Relaxed structures from a DFT study of CH3CHCHC adsorbed on Al-terminated γ-TiAl(110)

They can include metastable forms and reference structures, such as a clean host or a free molecule. Learned potentials proposed many of the starting structures, and made any amorphous part.

A slab (Al48C4H5Ti36), relaxed in rev-vdW-DF2 with the first 48 atoms held:
93
Lattice="12.1905 0 0 -4.0635 11.2331 0 0 0 27.5" pbc="T T F"
Al 0 1.404 6
Al 4.064 1.404 6
Al 8.127 1.404 6
Al 0 4.212 6
Al 4.064 4.212 6
Al 8.127 4.212 6
Al 0 7.021 6
Al 4.064 7.021 6
Al 8.127 7.021 6
Al 0 9.829 6
Al 4.064 9.829 6
Al 8.127 9.829 6
Ti 2.032 0 7.404
Ti 6.095 0 7.404
Ti 10.159 0 7.404
Ti 2.032 2.808 7.404
Ti 6.095 2.808 7.404
Ti 10.159 2.808 7.404
Ti -2.032 5.617 7.404
Ti 2.032 5.617 7.404
Ti 6.095 5.617 7.404
Ti -2.032 8.425 7.404
Ti 2.032 8.425 7.404
Ti 6.095 8.425 7.404
Al 0 1.404 8.808
Al 4.064 1.404 8.808
Al 8.127 1.404 8.808
Al 0 4.212 8.808
Al 4.064 4.212 8.808
Al 8.127 4.212 8.808
Al 0 7.021 8.808
Al 4.064 7.021 8.808
Al 8.127 7.021 8.808
Al 0 9.829 8.808
Al 4.064 9.829 8.808
Al 8.127 9.829 8.808
Ti 2.032 0 10.212
Ti 6.095 0 10.212
Ti 10.159 0 10.212
Ti 2.032 2.808 10.212
Ti 6.095 2.808 10.212
Ti 10.159 2.808 10.212
Ti -2.032 5.617 10.212
Ti 2.032 5.617 10.212
Ti 6.095 5.617 10.212
Ti -2.032 8.425 10.212
Ti 2.032 8.425 10.212
Ti 6.095 8.425 10.212
Al 0.005 1.402 11.627
Al 4.062 1.41 11.629
Al 8.125 1.402 11.638
Al -0.001 4.226 11.637
Al 4.068 4.219 11.637
Al 8.127 4.206 11.627
Al 4.062 7.018 11.642
Al 8.136 7.016 11.623
Al -0.004 9.815 11.637
Al 4.064 9.83 11.633
Al 8.129 9.828 11.626
Al -0.005 7.02 11.65
Ti 2.016 2.826 13.035
Ti 10.188 2.803 13.033
Ti 6.11 8.412 13.048
Ti -2.015 11.226 13.027
Ti 1.997 11.225 13.04
Ti 6.11 11.223 13.048
Ti 6.084 2.817 13.051
Ti 2.042 5.624 13.081
Ti 6.125 5.644 13.127
Ti 10.123 5.617 13.071
Ti -2.073 8.414 13.077
Ti 2.046 8.423 13.075
Al 8.162 4.151 14.332
Al 4.045 9.858 14.345
Al 8.156 9.859 14.348
Al 0.014 1.403 14.36
Al 4.056 1.405 14.361
Al 8.127 1.394 14.352
Al -0.005 4.224 14.36
Al 4.036 4.19 14.356
Al -0.02 7.02 14.37
Al 4.029 7.031 14.435
Al -0.013 9.816 14.36
Al 8.181 7.008 14.508
C 6.087 6.966 14.726
C 6.456 7.236 16.125
H 6.275 8.252 16.511
H 7.209 5.324 16.658
C 7.087 6.367 16.975
C 7.567 6.725 18.341
H 8.646 6.527 18.448
H 7.387 7.785 18.569
H 7.062 6.114 19.108

A slab (Al48C4H5Ti36), relaxed in rev-vdW-DF2 with the first 48 atoms held:
93
Lattice="12.1905 0 0 -4.0635 11.2331 0 0 0 27.5" pbc="T T F"
Al 0 1.404 6
Al 4.064 1.404 6
Al 8.127 1.404 6
Al 0 4.212 6
Al 4.064 4.212 6
Al 8.127 4.212 6
Al 0 7.021 6
Al 4.064 7.021 6
Al 8.127 7.021 6
Al 0 9.829 6
Al 4.064 9.829 6
Al 8.127 9.829 6
Ti 2.032 0 7.404
Ti 6.095 0 7.404
Ti 10.159 0 7.404
Ti 2.032 2.808 7.404
Ti 6.095 2.808 7.404
Ti 10.159 2.808 7.404
Ti -2.032 5.617 7.404
Ti 2.032 5.617 7.404
Ti 6.095 5.617 7.404
Ti -2.032 8.425 7.404
Ti 2.032 8.425 7.404
Ti 6.095 8.425 7.404
Al 0 1.404 8.808
Al 4.064 1.404 8.808
Al 8.127 1.404 8.808
Al 0 4.212 8.808
Al 4.064 4.212 8.808
Al 8.127 4.212 8.808
Al 0 7.021 8.808
Al 4.064 7.021 8.808
Al 8.127 7.021 8.808
Al 0 9.829 8.808
Al 4.064 9.829 8.808
Al 8.127 9.829 8.808
Ti 2.032 0 10.212
Ti 6.095 0 10.212
Ti 10.159 0 10.212
Ti 2.032 2.808 10.212
Ti 6.095 2.808 10.212
Ti 10.159 2.808 10.212
Ti -2.032 5.617 10.212
Ti 2.032 5.617 10.212
Ti 6.095 5.617 10.212
Ti -2.032 8.425 10.212
Ti 2.032 8.425 10.212
Ti 6.095 8.425 10.212
Al 0 1.398 11.627
Al 4.063 1.419 11.637
Al 8.131 1.411 11.637
Al 0.009 4.208 11.622
Al 8.125 4.21 11.642
Al 0.002 7.02 11.626
Al 4.06 7.007 11.637
Al 8.128 7.022 11.633
Al 0.005 9.827 11.627
Al 4.062 9.836 11.629
Al 8.125 9.827 11.638
Al 4.059 4.213 11.65
Ti 6.08 0.018 13.035
Ti -2.017 5.605 13.047
Ti -2.018 8.416 13.048
Ti 2.048 8.418 13.026
Ti 6.061 8.418 13.04
Ti -2.003 11.229 13.034
Ti 10.147 0.009 13.051
Ti 1.996 2.809 13.071
Ti 6.106 2.816 13.081
Ti 10.188 2.837 13.127
Ti 1.991 5.606 13.077
Ti 6.109 5.615 13.075
Al 0.035 1.343 14.332
Al 0.029 7.051 14.347
Al 8.109 7.05 14.345
Al 4.059 1.416 14.36
Al 8.1 1.382 14.356
Al 4.043 4.213 14.37
Al 8.092 4.224 14.435
Al 4.051 7.008 14.36
Al 0.014 9.828 14.36
Al 4.056 9.831 14.361
Al 8.127 9.82 14.352
Al 0.054 4.201 14.508
C 10.15 4.16 14.726
C 10.52 4.434 16.123
H -1.855 5.45 16.507
H -0.91 2.526 16.66
C -1.035 3.569 16.974
C -0.553 3.933 18.338
H 0.526 3.734 18.446
H -0.731 4.994 18.561
H -1.059 3.326 19.108

A slab (Al48C4H5Ti36), relaxed in rev-vdW-DF2 with the first 48 atoms held:
93
Lattice="12.1905 0 0 -4.0635 11.2331 0 0 0 27.5" pbc="T T F"
Al 0 1.404 6
Al 4.064 1.404 6
Al 8.127 1.404 6
Al 0 4.212 6
Al 4.064 4.212 6
Al 8.127 4.212 6
Al 0 7.021 6
Al 4.064 7.021 6
Al 8.127 7.021 6
Al 0 9.829 6
Al 4.064 9.829 6
Al 8.127 9.829 6
Ti 2.032 0 7.404
Ti 6.095 0 7.404
Ti 10.159 0 7.404
Ti 2.032 2.808 7.404
Ti 6.095 2.808 7.404
Ti 10.159 2.808 7.404
Ti -2.032 5.617 7.404
Ti 2.032 5.617 7.404
Ti 6.095 5.617 7.404
Ti -2.032 8.425 7.404
Ti 2.032 8.425 7.404
Ti 6.095 8.425 7.404
Al 0 1.404 8.808
Al 4.064 1.404 8.808
Al 8.127 1.404 8.808
Al 0 4.212 8.808
Al 4.064 4.212 8.808
Al 8.127 4.212 8.808
Al 0 7.021 8.808
Al 4.064 7.021 8.808
Al 8.127 7.021 8.808
Al 0 9.829 8.808
Al 4.064 9.829 8.808
Al 8.127 9.829 8.808
Ti 2.032 0 10.212
Ti 6.095 0 10.212
Ti 10.159 0 10.212
Ti 2.032 2.808 10.212
Ti 6.095 2.808 10.212
Ti 10.159 2.808 10.212
Ti -2.032 5.617 10.212
Ti 2.032 5.617 10.212
Ti 6.095 5.617 10.212
Ti -2.032 8.425 10.212
Ti 2.032 8.425 10.212
Ti 6.095 8.425 10.212
Al 0 1.411 11.627
Al 4.06 1.397 11.637
Al 8.128 1.39 11.637
Al 0.002 4.214 11.638
Al 4.065 4.206 11.629
Al 8.122 4.215 11.627
Al 0 7.019 11.633
Al 4.067 7.035 11.637
Al 8.125 7.022 11.627
Al 0.002 9.831 11.641
Al 8.119 9.833 11.623
Al 4.068 9.829 11.65
Ti 6.111 2.791 13.035
Ti 10.13 2.813 13.034
Ti 2.066 5.624 13.04
Ti 6.079 5.624 13.027
Ti 10.145 5.626 13.048
Ti -2.046 8.437 13.048
Ti 10.195 -0.001 13.071
Ti 2.043 2.799 13.051
Ti 2.018 8.426 13.075
Ti 6.136 8.435 13.077
Ti -2.06 11.206 13.126
Ti 2.021 11.226 13.08
Al -0.035 1.464 14.333
Al 0.018 6.991 14.345
Al 8.099 6.991 14.348
Al 4.091 1.427 14.356
Al 8.132 1.393 14.36
Al 0 4.222 14.352
Al 4.071 4.211 14.361
Al 8.114 4.214 14.36
Al 4.076 7.033 14.361
Al 0.035 9.819 14.434
Al 4.083 9.829 14.37
Al 8.075 9.841 14.505
C -2.023 9.88 14.725
C -2.384 9.616 16.127
H -2.206 8.599 16.513
H 0.944 0.3 16.662
C -2.999 10.491 16.981
C -3.466 10.141 18.354
H 7.647 10.342 18.471
H 8.903 9.081 18.585
H -2.952 10.754 19.112

A slab (Al48C4H5Ti36), relaxed in rev-vdW-DF2 with the first 48 atoms held:
93
Lattice="12.1905 0 0 -4.0635 11.2331 0 0 0 27.5" pbc="T T F"
Al 0 1.404 6
Al 4.064 1.404 6
Al 8.127 1.404 6
Al 0 4.212 6
Al 4.064 4.212 6
Al 8.127 4.212 6
Al 0 7.021 6
Al 4.064 7.021 6
Al 8.127 7.021 6
Al 0 9.829 6
Al 4.064 9.829 6
Al 8.127 9.829 6
Ti 2.032 0 7.404
Ti 6.095 0 7.404
Ti 10.159 0 7.404
Ti 2.032 2.808 7.404
Ti 6.095 2.808 7.404
Ti 10.159 2.808 7.404
Ti -2.032 5.617 7.404
Ti 2.032 5.617 7.404
Ti 6.095 5.617 7.404
Ti -2.032 8.425 7.404
Ti 2.032 8.425 7.404
Ti 6.095 8.425 7.404
Al 0 1.404 8.808
Al 4.064 1.404 8.808
Al 8.127 1.404 8.808
Al 0 4.212 8.808
Al 4.064 4.212 8.808
Al 8.127 4.212 8.808
Al 0 7.021 8.808
Al 4.064 7.021 8.808
Al 8.127 7.021 8.808
Al 0 9.829 8.808
Al 4.064 9.829 8.808
Al 8.127 9.829 8.808
Ti 2.032 0 10.212
Ti 6.095 0 10.212
Ti 10.159 0 10.212
Ti 2.032 2.808 10.212
Ti 6.095 2.808 10.212
Ti 10.159 2.808 10.212
Ti -2.032 5.617 10.212
Ti 2.032 5.617 10.212
Ti 6.095 5.617 10.212
Ti -2.032 8.425 10.212
Ti 2.032 8.425 10.212
Ti 6.095 8.425 10.212
Al 0.004 1.418 11.637
Al 4.061 1.405 11.627
Al 8.127 1.402 11.633
Al 4.055 4.216 11.623
Al 8.129 4.214 11.641
Al 0.001 7.006 11.637
Al 4.064 7.027 11.627
Al 8.123 7.014 11.637
Al -0.004 9.831 11.628
Al 4.066 9.831 11.638
Al 8.128 9.823 11.629
Al 0.005 4.212 11.65
Ti 2.016 0.007 13.027
Ti 6.081 0.009 13.048
Ti 10.193 0.007 13.04
Ti 6.082 2.82 13.048
Ti -2.016 8.407 13.035
Ti 2.004 8.429 13.034
Ti 2.072 2.818 13.077
Ti 10.144 2.809 13.075
Ti 2.068 5.616 13.072
Ti 6.068 5.589 13.125
Ti 10.147 5.609 13.08
Ti 6.106 8.416 13.051
Al 4.036 1.374 14.348
Al 8.145 1.374 14.345
Al 4.029 7.079 14.334
Al 0.012 1.417 14.361
Al 0.019 4.212 14.369
Al 8.161 4.202 14.433
Al 0.005 7.009 14.36
Al 8.154 7.043 14.356
Al -0.013 9.83 14.36
Al 4.064 9.838 14.352
Al 8.134 9.827 14.361
Al 4.013 4.224 14.502
C 6.103 4.261 14.723
C 5.753 4.005 16.131
H 5.924 2.987 16.518
H 5.05 5.933 16.666
C 5.166 4.892 16.991
C 4.721 4.556 18.375
H 3.65 4.779 18.514
H 4.885 3.494 18.607
H 5.263 5.162 19.12

A slab (Al48C4H5Ti36), relaxed in rev-vdW-DF2 with the first 48 atoms held:
93
Lattice="12.1905 0 0 -4.0635 11.2331 0 0 0 27.5" pbc="T T F"
Al 0 1.404 6
Al 4.064 1.404 6
Al 8.127 1.404 6
Al 0 4.212 6
Al 4.064 4.212 6
Al 8.127 4.212 6
Al 0 7.021 6
Al 4.064 7.021 6
Al 8.127 7.021 6
Al 0 9.829 6
Al 4.064 9.829 6
Al 8.127 9.829 6
Ti 2.032 0 7.404
Ti 6.095 0 7.404
Ti 10.159 0 7.404
Ti 2.032 2.808 7.404
Ti 6.095 2.808 7.404
Ti 10.159 2.808 7.404
Ti -2.032 5.617 7.404
Ti 2.032 5.617 7.404
Ti 6.095 5.617 7.404
Ti -2.032 8.425 7.404
Ti 2.032 8.425 7.404
Ti 6.095 8.425 7.404
Al 0 1.404 8.808
Al 4.064 1.404 8.808
Al 8.127 1.404 8.808
Al 0 4.212 8.808
Al 4.064 4.212 8.808
Al 8.127 4.212 8.808
Al 0 7.021 8.808
Al 4.064 7.021 8.808
Al 8.127 7.021 8.808
Al 0 9.829 8.808
Al 4.064 9.829 8.808
Al 8.127 9.829 8.808
Ti 2.032 0 10.212
Ti 6.095 0 10.212
Ti 10.159 0 10.212
Ti 2.032 2.808 10.212
Ti 6.095 2.808 10.212
Ti 10.159 2.808 10.212
Ti -2.032 5.617 10.212
Ti 2.032 5.617 10.212
Ti 6.095 5.617 10.212
Ti -2.032 8.425 10.212
Ti 2.032 8.425 10.212
Ti 6.095 8.425 10.212
Al -0.003 1.402 11.629
Al 4.063 1.396 11.621
Al 8.136 1.427 11.643
Al 0.004 4.216 11.649
Al 4.058 4.211 11.626
Al 0.002 7.03 11.622
Al 4.062 7.023 11.621
Al 8.126 7.001 11.647
Al 0.001 9.819 11.629
Al 8.119 9.819 11.633
Al 4.07 9.85 11.628
Al 8.126 4.217 11.661
Ti 6.088 0.017 13.036
Ti 2.039 2.779 13.014
Ti 2.031 5.628 13.021
Ti 2.07 8.44 13.031
Ti 6.065 8.426 13.03
Ti -2.021 11.199 13.02
Ti 10.162 0.038 13.052
Ti 6.045 2.807 13.071
Ti 6.047 5.613 13.066
Ti -2.042 8.389 13.055
Ti 10.225 2.874 13.175
Ti -1.969 5.618 13.179
Al 0.066 1.352 14.344
Al 8.089 1.407 14.349
Al 8.048 7.038 14.347
Al 0.065 7.069 14.331
Al 0.012 9.821 14.35
Al 4.038 1.384 14.354
Al 3.995 4.207 14.376
Al 7.996 4.205 14.426
Al 4.044 7.024 14.357
Al 8.115 9.818 14.357
Al 4.07 9.856 14.361
Al 0.334 4.14 14.683
C 10.057 4.148 14.783
C -1.713 4.906 15.875
H 9.796 5.598 16.399
C -0.39 4.565 16.502
H 11.217 2.523 17.031
H 0.076 5.439 16.991
C -0.518 3.41 17.504
H 0.47 3.116 17.891
H -1.151 3.681 18.368
